Relaxed surfaces of CeNi2Cu2Al (Cmmm)

Miller indices refer to the conventional cell with roughly a = 5.1 Å, b = 8.5 Å, c = 4.1 Å. A slab's termination, or an adsorbate's site, needn't be the most stable one. Unless it was free, the lattice is the bulk crystal's, which may come from another functional.

A (110) slab (2 Al, 2 Ce, 4 Cu and 4 Ni atoms, net moment 1.2 μB), relaxed in RPBE with the first 6 atoms held:
12
Lattice="4.1579 0 0 0 5.0718 0 0 0 22.9872" pbc="T T F"
Cu 2.079 0.126 6.584
Ce 0 2.639 6.614
Ni 0 0.121 8.096
Cu 2.079 1.437 8.768
Al 2.079 3.973 8.768
Ni 0 2.755 9.491
Ce 0 0.227 11.001
Cu 2.079 2.743 11.007
Ni 0 2.751 12.584
Cu 2.079 4.077 13.177
Al 2.079 1.573 13.31
Ni 0 0.262 13.47

A (110) slab with C added as an adsorbate (4 Al, 1 C, 4 Ce, 8 Cu and 8 Ni atoms, net moment 1.6 μB), relaxed in RPBE with the first 12 atoms held:
25
Lattice="4.1579 5.0718 0 -4.1579 5.0718 0 0 0 22.9872" pbc="T T F"
Ni 0 0.274 7.019
Ni 0 5.346 7.019
Al -2.079 6.656 7.186
Al 2.079 6.656 7.186
Cu -2.079 4.087 7.315
Cu 2.079 4.087 7.315
Ni 0 2.76 7.916
Ni 0 7.832 7.916
Ce 0 0.225 9.491
Cu -2.079 2.761 9.491
Cu 2.079 2.761 9.491
Ce 0 5.297 9.491
Ni 0 2.842 11.019
Ni 0 7.736 11.044
Al -2.142 3.958 11.749
Al 2.142 3.958 11.749
Cu -2.154 6.513 11.731
Cu 2.154 6.513 11.731
Ni 0 5.185 12.241
Ni 0 0.109 12.62
Cu -1.989 5.188 13.945
Cu 1.989 5.188 13.945
Ce 0 2.824 13.973
Ce 0 7.577 13.967
C 0 5.236 14.286

A (110) slab with O added as an adsorbate (4 Al, 4 Ce, 8 Cu, 8 Ni and 1 O atoms, net moment 1.8 μB), relaxed in RPBE with the first 12 atoms held:
25
Lattice="4.1579 5.0718 0 -4.1579 5.0718 0 0 0 22.9872" pbc="T T F"
Ni 0 0.274 7.019
Ni 0 5.346 7.019
Al -2.079 6.656 7.186
Al 2.079 6.656 7.186
Cu -2.079 4.087 7.315
Cu 2.079 4.087 7.315
Ni 0 2.76 7.916
Ni 0 7.832 7.916
Ce 0 0.225 9.491
Cu -2.079 2.761 9.491
Cu 2.079 2.761 9.491
Ce 0 5.297 9.491
Ni 0 2.753 11.06
Ni 0 7.825 11.06
Cu -2.079 6.487 11.642
Al 2.079 3.972 11.696
Cu 2.079 6.523 11.678
Al -2.079 3.951 11.809
Ni -0.017 0.114 12.371
Ni 0.017 5.186 12.371
Cu -2.079 5.207 13.908
Cu 2.079 5.319 13.858
Ce 0.153 2.599 13.996
Ce -0.153 7.671 13.996
O -2.079 7.108 14.847
